Relaxed structures: Pnnm CaBr2(110) on Cmcm Gd3NbO7(111)

3 cells of CaBr2(110) on 2 of Gd3NbO7(111), with [1-11] along [10-1]; the film is strained by +0.9% and −0.5% in the plane and +0.2% along its normal. The learned potential PET-MAD placed the film on the substrate, for up to three pairs of terminations. DFT then relaxed up to 6 Å on each side of the interface, with the rest of the substrate held and the rest of the film rigid, and the same atoms of each slab alone.

The interface (48 Br, 24 Ca, 48 Gd, 16 Nb and 112 O atoms), relaxed in r2SCAN+rVV10:
248
Lattice="4.2797 9.66 0 -12.8975 0 0 0 0 51.2" pbc="T T F"
O -6.995 3.801 6.868
O -0.547 3.801 6.868
O -10.168 4.228 7.208
O -3.719 4.228 7.208
O -5.747 6.841 7.286
O 0.701 6.841 7.286
Nb -8.525 3.713 7.803
Nb -2.076 3.713 7.803
Gd -6.718 8.419 8.147
Gd -0.27 8.419 8.147
Gd -5.493 5.072 8.26
Gd 0.955 5.072 8.26
O -11.944 0.798 8.445
O -5.496 0.798 8.445
O -8.904 7.755 8.386
O -2.455 7.755 8.386
O -8.634 2.256 8.993
O -2.185 2.256 8.993
Gd -7.432 0.259 9.147
Gd -0.984 0.259 9.147
O -7.95 4.942 9.13
O -1.502 4.942 9.13
O -5.247 9.41 9.447
O 1.202 9.41 9.447
Nb -8.755 6.655 9.931
Nb -2.306 6.655 9.931
Gd -10.86 1.689 10.105
Gd -4.411 1.689 10.105
O -6.911 7.234 10.074
O -0.462 7.234 10.074
O -4.177 6.145 10.167
O 2.272 6.145 10.167
O -5.456 3.709 10.25
O 0.993 3.709 10.25
O -2.841 8.348 10.89
O 3.608 8.348 10.89
O -6.781 1.331 11.035
O -0.332 1.331 11.035
Gd -7.545 3.485 11.028
Gd -1.096 3.485 11.028
Gd -5.204 8.065 11.204
Gd 1.245 8.065 11.204
O -8.504 5.534 11.661
O -2.055 5.534 11.661
O -11.023 0.033 11.822
O -4.574 0.033 11.822
O -9.625 2.782 11.799
O -3.176 2.782 11.799
Gd -10.667 4.775 12.218
Gd -4.218 4.775 12.218
Nb -8.669 9.53 12.367
Nb -2.221 9.53 12.367
O -4.105 9.453 12.823
O 2.343 9.453 12.823
O -5.455 6.67 12.898
O 0.994 6.67 12.898
O -6.703 3.843 13.028
O -0.255 3.843 13.028
Gd -9.935 1.347 13.509
Gd -3.487 1.347 13.509
Gd -7.483 6.038 13.68
Gd -1.034 6.038 13.68
O -8.422 8.137 13.691
O -1.973 8.137 13.691
O -12.357 1.093 13.822
O -5.908 1.093 13.822
O -9.615 5.657 14.152
O -3.167 5.657 14.152
O -11.02 3.269 14.497
O -4.571 3.269 14.497
Nb -6.478 2.806 14.691
Nb -0.029 2.806 14.691
Gd -4.338 7.636 14.691
Gd 2.111 7.636 14.691
O -8.385 2.343 14.884
O -1.936 2.343 14.884
O -5.51 9.616 15.229
O 0.939 9.616 15.229
O -7.048 4.519 15.559
O -0.6 4.519 15.559
O -6.704 7.135 15.69
O -0.255 7.135 15.69
Gd -7.643 9.234 15.701
Gd -1.194 9.234 15.701
Gd -9.47 4.265 15.873
Gd -3.021 4.265 15.873
O -6.253 1.769 16.353
O 0.196 1.769 16.353
O -3.222 8.602 16.483
O 3.227 8.602 16.483
O -4.571 5.819 16.558
O 1.878 5.819 16.558
Gd -8.618 0.897 17.052
Gd -2.169 0.897 17.052
Nb -6.478 5.727 17.052
Nb -0.029 5.727 17.052
O -8.385 5.635 17.546
O -1.936 5.635 17.546
O -9.734 2.852 17.621
O -3.286 2.852 17.621
O -10.983 0.025 17.751
O -4.534 0.025 17.751
Gd -3.487 7.189 18.231
Gd 2.962 7.189 18.231
Gd -11.762 2.22 18.403
Gd -5.314 2.22 18.403
O -6.253 4.319 18.414
O 0.196 4.319 18.414
O -5.908 6.935 18.545
O 0.541 6.935 18.545
O -7.446 1.839 18.875
O -0.998 1.839 18.875
O -4.571 9.111 19.22
O 1.878 9.111 19.22
Gd -8.618 3.818 19.413
Gd -2.169 3.818 19.413
Nb -6.478 8.648 19.413
Nb -0.029 8.648 19.413
O -8.385 8.185 19.607
O -1.936 8.185 19.607
O -9.789 5.798 19.952
O -3.341 5.798 19.952
O -11.278 0.706 20.314
O -4.86 0.699 20.272
O -4.534 3.315 20.427
Gd -7.283 0.406 20.545
Gd -0.826 0.424 20.547
O -11.007 3.341 20.539
Gd -5.468 5.433 20.472
Gd 0.969 5.472 20.475
O -7.463 4.705 21.129
O -6.27 7.6 21.101
O 0.167 7.623 21.101
O -1.062 4.782 21.174
O -8.886 1.941 21.318
O -2.413 1.932 21.296
Gd -8.605 6.734 21.72
Nb -4.296 1.967 21.806
Gd -2.266 6.654 21.807
Nb -10.752 1.962 21.88
O -6.242 1.71 22.235
O 0.222 1.753 22.247
O -3.338 8.627 22.273
O 3.157 8.699 22.271
O 1.994 6.023 22.506
O -4.522 5.848 22.577
Gd -7.772 3.305 22.881
Gd -1.317 3.35 22.912
O -3.771 3.135 23.221
Gd 1.133 8.093 23.191
O -10.57 0.467 23.255
O -4.159 0.503 23.257
Gd -5.35 7.965 23.254
O -10.161 3.056 23.488
O -8.769 5.254 23.477
O -7.554 7.605 23.682
O -1.091 7.582 23.745
Gd -0.086 0.082 23.93
Gd -2.223 9.631 23.898
O -2.41 5.176 23.957
O 0.403 4.407 24.087
Nb -10.658 5.038 24.183
O -6.269 4.311 24.298
Nb -4.346 4.87 24.389
O -1.202 1.969 24.557
O -7.568 1.918 24.675
O 2.24 9.146 24.943
O 1.386 6.632 25.004
O -4.233 9.07 25
Gd -9.587 1.352 25.133
Gd -3.143 1.487 25.079
Gd -7.527 5.983 25.153
Gd -0.76 5.993 25.188
O -5.117 6.466 25.151
O -4.192 3.487 25.72
O -9.594 4.981 25.841
Ca -6.28 2.822 26.28
Br -7.276 8.82 26.416
Br -0.978 9.498 26.612
Br 1.118 2.553 26.833
Ca 1.852 8.049 26.771
Ca -4.554 7.936 26.895
Br -2.744 5.877 27.205
Br -8.494 1.642 27.857
Br -6.765 5.103 27.868
Br -2.167 1.155 27.98
Ca -9.705 4.46 28.084
Br 0.523 5.823 28.074
Ca -1.384 3.795 28.802
Br -9.338 7.395 28.875
Ca -12.187 0.122 29.018
Br -5.598 8.402 29.808
Br -3.407 4.708 30.294
Br 0.531 2.489 30.411
Br -9.587 4.68 31.066
Br -6.677 1.615 31.19
Br 0.486 8.02 31.187
Br -3.006 2.003 32.824
Br -5.879 5.223 32.824
Br -8.751 8.443 32.824
Ca -5.158 0.061 33.059
Ca -0.149 1.67 33.059
Ca -8.03 3.281 33.059
Ca -3.022 4.89 33.059
Ca 1.994 6.501 33.059
Ca -5.894 8.11 33.059
Br -10.187 1.342 33.294
Br -0.162 4.562 33.294
Br -3.034 7.782 33.294
Br -6.462 1.779 34.967
Br -9.335 4.998 34.967
Br 0.69 8.219 34.967
Br -0.441 1.415 35.925
Br -3.314 4.635 35.925
Br -6.187 7.855 35.925
Br -9.614 1.86 37.599
Br 0.411 5.08 37.599
Br -2.462 8.3 37.599
Ca -6.757 1.527 37.834
Ca -1.741 3.137 37.834
Ca -9.63 4.747 37.834
Ca -4.614 6.357 37.834
Ca 0.395 7.967 37.834
Ca -7.486 9.577 37.834
Br -3.897 1.198 38.068
Br -6.77 4.418 38.068
Br 3.255 7.638 38.068
Br -0.032 1.772 39.701
Br -2.905 4.992 39.701
Br -5.778 8.211 39.701
Br -7.107 1.212 40.693
Br -9.979 4.432 40.693
Br 0.046 7.652 40.693
Br -3.242 1.797 42.199
Br -6.115 5.017 42.199
Br -8.988 8.237 42.199
Ca -0.418 1.429 42.459
Ca -3.291 4.649 42.459
Ca -6.163 7.869 42.459
Ca -8.312 3.027 42.692
Ca 1.713 6.247 42.692
Ca -1.16 9.467 42.692
Br -10.552 1.003 43.17
Br -0.527 4.223 43.17
Br -3.4 7.443 43.17
Br -6.613 1.652 44.446
Br -9.486 4.872 44.446
Br 0.539 8.092 44.446

The strained slab of Pnnm CaBr2(110) alone (48 Br and 24 Ca atoms), relaxed in r2SCAN+rVV10:
72
Lattice="4.2797 9.66 0 -12.8975 0 0 0 0 32" pbc="T T F"
Br -0.286 1.602 7.001
Br -3.159 4.822 7.001
Br -6.031 8.042 7.001
Br -9.247 2.257 8.273
Br 0.778 5.477 8.273
Br -2.095 8.697 8.273
Ca -11.489 0.224 8.755
Ca -1.465 3.444 8.755
Ca -4.337 6.664 8.755
Ca -6.489 1.83 8.99
Ca -9.361 5.05 8.99
Ca 0.664 8.27 8.99
Br -3.659 1.463 9.254
Br -6.532 4.683 9.254
Br 3.493 7.903 9.254
Br 0.202 2.044 10.754
Br -2.671 5.264 10.754
Br -5.543 8.484 10.754
Br -6.879 1.487 11.747
Br -9.752 4.707 11.747
Br 0.273 7.927 11.747
Br -3.017 2.066 13.378
Br -5.889 5.286 13.378
Br -8.762 8.506 13.378
Ca -5.168 0.123 13.613
Ca -0.16 1.733 13.613
Ca -8.041 3.343 13.613
Ca -3.032 4.953 13.613
Ca 1.984 6.563 13.613
Ca -5.905 8.173 13.613
Br -10.197 1.405 13.847
Br -0.172 4.625 13.847
Br -3.045 7.845 13.847
Br -6.473 1.841 15.521
Br -9.345 5.061 15.521
Br 0.68 8.281 15.521
Br -0.452 1.477 16.479
Br -3.325 4.697 16.479
Br -6.197 7.917 16.479
Br -9.625 1.922 18.153
Br 0.4 5.142 18.153
Br -2.473 8.362 18.153
Ca -6.768 1.589 18.387
Ca -1.752 3.2 18.387
Ca -9.641 4.809 18.387
Ca -4.624 6.42 18.387
Ca 0.384 8.029 18.387
Ca -7.497 9.64 18.387
Br -3.908 1.261 18.622
Br -6.78 4.481 18.622
Br 3.244 7.701 18.622
Br -0.043 1.834 20.254
Br -2.916 5.054 20.254
Br -5.788 8.274 20.254
Br -7.117 1.274 21.246
Br -9.99 4.495 21.246
Br 0.035 7.714 21.246
Br -3.253 1.86 22.753
Br -6.126 5.08 22.753
Br -8.998 8.3 22.753
Ca -0.429 1.491 23.012
Ca -3.302 4.711 23.012
Ca -6.174 7.931 23.012
Ca -8.323 3.09 23.245
Ca 1.702 6.31 23.245
Ca -1.171 9.53 23.245
Br -10.563 1.066 23.723
Br -0.538 4.286 23.723
Br -3.411 7.506 23.723
Br -6.624 1.714 24.999
Br -9.496 4.934 24.999
Br 0.529 8.154 24.999

The interface (48 Br, 24 Ca, 48 Gd, 16 Nb and 112 O atoms), relaxed in r2SCAN+rVV10:
248
Lattice="4.2797 9.66 0 -12.8975 0 0 0 0 50.4" pbc="T T F"
O -9.277 1.809 6.527
O -2.829 1.809 6.527
O -3.71 8.841 7.068
O 2.739 8.841 7.068
Gd -7.976 9.311 7.135
Gd -1.528 9.311 7.135
Gd -9.899 4.01 7.281
Gd -3.451 4.01 7.281
O -4.449 5.966 7.365
O 2 5.966 7.365
O -5.402 3.537 7.664
O 1.047 3.537 7.664
Nb -8.747 0.695 7.932
Nb -2.298 0.695 7.932
O -7.731 7.467 8.056
O -1.282 7.467 8.056
O -6.892 1.175 8.286
O -0.443 1.175 8.286
Gd -6.407 5.505 8.321
Gd 0.041 5.505 8.321
O -10.691 0.277 8.46
O -4.242 0.277 8.46
Gd -3.419 7.157 8.902
Gd 3.03 7.157 8.902
O -9.319 2.471 9.025
O -2.87 2.471 9.025
O -8.789 5.046 8.955
O -2.34 5.046 8.955
Gd -11.695 2.243 9.401
Gd -5.246 2.243 9.401
O -4.29 9.208 9.736
O 2.158 9.208 9.736
O -5.459 6.582 9.936
O 0.99 6.582 9.936
O -6.708 3.836 10.034
O -0.259 3.836 10.034
Nb -8.659 3.626 10.438
Nb -2.21 3.626 10.438
Gd -6.37 8.597 10.502
Gd 0.078 8.597 10.502
O -10.537 3.67 10.993
O -4.089 3.67 10.993
O -11.903 0.812 11.099
O -5.455 0.812 11.099
O -8.848 7.599 11.05
O -2.399 7.599 11.05
Gd -7.496 0.114 11.674
Gd -1.048 0.114 11.674
Gd -5.668 5.188 11.682
Gd 0.78 5.188 11.682
O -8.387 2.248 11.775
O -1.938 2.248 11.775
O -8.077 4.911 11.919
O -1.628 4.911 11.919
O -5.336 9.474 12.248
O 1.113 9.474 12.248
O -6.74 7.087 12.593
O -0.291 7.087 12.593
Gd -10.787 1.794 12.787
Gd -4.338 1.794 12.787
Nb -8.647 6.624 12.787
Nb -2.198 6.624 12.787
O -4.105 6.161 12.98
O 2.343 6.161 12.98
O -5.51 3.773 13.325
O 0.939 3.773 13.325
O -2.769 8.337 13.655
O 3.68 8.337 13.655
O -6.704 1.293 13.786
O -0.255 1.293 13.786
Gd -7.643 3.392 13.797
Gd -1.194 3.392 13.797
Gd -5.19 8.083 13.969
Gd 1.259 8.083 13.969
O -8.422 5.587 14.449
O -1.973 5.587 14.449
O -9.671 2.76 14.579
O -3.222 2.76 14.579
O -6.74 9.637 14.655
O -0.291 9.637 14.655
Gd -10.787 4.715 15.148
Gd -4.338 4.715 15.148
Nb -8.647 9.545 15.148
Nb -2.198 9.545 15.148
O -4.105 9.453 15.642
O 2.343 9.453 15.642
O -5.455 6.67 15.717
O 0.994 6.67 15.717
O -6.703 3.843 15.847
O -0.255 3.843 15.847
Gd -9.935 1.347 16.328
Gd -3.487 1.347 16.328
Gd -7.483 6.038 16.499
Gd -1.034 6.038 16.499
O -8.422 8.137 16.51
O -1.973 8.137 16.51
O -12.357 1.093 16.641
O -5.908 1.093 16.641
O -9.615 5.657 16.971
O -3.167 5.657 16.971
O -11.02 3.269 17.316
O -4.571 3.269 17.316
Nb -6.478 2.806 17.51
Nb -0.029 2.806 17.51
Gd -4.338 7.636 17.51
Gd 2.111 7.636 17.51
O -8.385 2.343 17.703
O -1.936 2.343 17.703
O -5.51 9.616 18.048
O 0.939 9.616 18.048
O -7.048 4.519 18.378
O -0.6 4.519 18.378
O -6.704 7.135 18.509
O -0.255 7.135 18.509
Gd -7.643 9.234 18.52
Gd -1.194 9.234 18.52
Gd -9.47 4.265 18.692
Gd -3.021 4.265 18.692
O -6.253 1.769 19.172
O 0.196 1.769 19.172
O -3.222 8.602 19.302
O 3.227 8.602 19.302
O -4.571 5.819 19.377
O 1.878 5.819 19.377
Nb -6.446 5.735 19.846
Gd -2.295 0.821 19.941
Gd -8.659 0.901 19.898
Nb -0.006 5.803 19.904
O -9.784 2.839 20.402
O -3.327 2.834 20.396
O -8.369 5.581 20.408
O -1.941 5.617 20.394
O -4.475 0.047 20.624
O -6.663 9.658 20.592
Gd 2.943 7.174 21.02
Gd -3.422 7.236 21.074
Gd -11.819 2.153 21.183
Gd -5.372 2.166 21.173
O 0.241 4.301 21.187
O -6.217 4.33 21.27
O -5.883 6.943 21.33
O 0.53 6.958 21.378
O -7.557 1.874 21.784
O -1.046 1.871 21.898
O 1.948 9.04 21.89
Gd -8.562 3.882 22.141
Gd -2.067 3.943 22.085
O -4.544 9.073 22.137
Nb -6.421 8.598 22.277
O -8.386 8.225 22.398
O -1.837 8.161 22.415
Nb 0.094 8.794 22.525
O -3.42 5.864 22.821
O -9.791 5.855 22.852
O -5.242 0.807 22.991
O -10.871 3.276 23.081
O -11.246 0.681 23.157
O -4.22 3.257 23.182
Gd -5.503 5.364 23.211
Gd 0.924 5.37 23.171
Gd -0.922 0.284 23.511
Gd -7.403 0.413 23.627
O -1.037 4.815 23.785
O -6.327 7.452 23.831
O 0.215 7.476 23.888
O -7.473 4.646 24.011
O -3.151 0.415 24.082
Gd -2.003 6.774 24.334
Nb -4.299 1.88 24.429
Gd -8.445 6.806 24.352
Nb -10.883 2.022 24.469
O -8.971 1.873 24.598
O 0.276 1.754 25.092
O -5.959 1.869 25.179
O -2.608 8.694 25.235
O 3.662 8.616 25.278
Ca -7.655 3.308 25.854
Br -10.879 4.417 25.941
Br -2.584 2.876 26.08
Br -4.68 5.777 26.061
Br -10.458 0.489 26.946
Ca -0.525 0.529 26.868
Br -0.898 6.2 27.147
Br -8.192 5.933 27.213
Ca -1.887 9.298 27.2
Br 1.013 9.309 27.495
Ca 1.939 6.739 27.96
Br -6.505 2.246 28.166
Ca -6.221 7.65 28.358
Ca -3.23 4.943 28.492
Br -3.561 7.837 28.966
Br -8.697 8.675 29.484
Br -2.097 2.682 29.621
Br -5.78 5.25 29.817
Br 1.209 5.913 30.513
Br -8.915 2.71 30.693
Br -1.178 9.47 30.747
Br 0.494 2.366 32.282
Br -2.379 5.586 32.282
Br -5.251 8.806 32.282
Ca -7.379 1.088 32.517
Ca -2.363 2.699 32.517
Ca -10.252 4.308 32.517
Ca -5.236 5.919 32.517
Ca -0.227 7.528 32.517
Ca -8.108 9.139 32.517
Br -5.223 3.027 32.752
Br -8.096 6.247 32.752
Br 1.929 9.467 32.752
Br -8.948 2.591 34.425
Br 1.077 5.811 34.425
Br -1.796 9.03 34.425
Br -2.071 2.954 35.383
Br -4.943 6.174 35.383
Br -7.816 9.394 35.383
Br -5.796 2.509 37.057
Br -8.668 5.729 37.057
Br 1.357 8.949 37.057
Ca -0.771 1.232 37.292
Ca -8.653 2.842 37.292
Ca -3.644 4.452 37.292
Ca 1.372 6.062 37.292
Ca -6.517 7.672 37.292
Ca -1.5 9.282 37.292
Br 1.385 3.171 37.526
Br -1.488 6.391 37.526
Br -4.36 9.61 37.526
Br -2.48 2.597 39.159
Br -5.353 5.817 39.159
Br -8.225 9.037 39.159
Br -8.303 3.157 40.151
Br 1.722 6.377 40.151
Br -1.151 9.597 40.151
Br 0.73 2.572 41.657
Br -2.143 5.792 41.657
Br -5.015 9.012 41.657
Ca -2.094 2.94 41.917
Ca -4.967 6.16 41.917
Ca -7.839 9.38 41.917
Ca -7.098 1.342 42.15
Ca -9.97 4.562 42.15
Ca 0.055 7.782 42.15
Br -1.985 0.146 42.628
Br -4.858 3.365 42.628
Br -7.73 6.585 42.628
Br -8.797 2.717 43.904
Br 1.228 5.937 43.904
Br -1.645 9.157 43.904
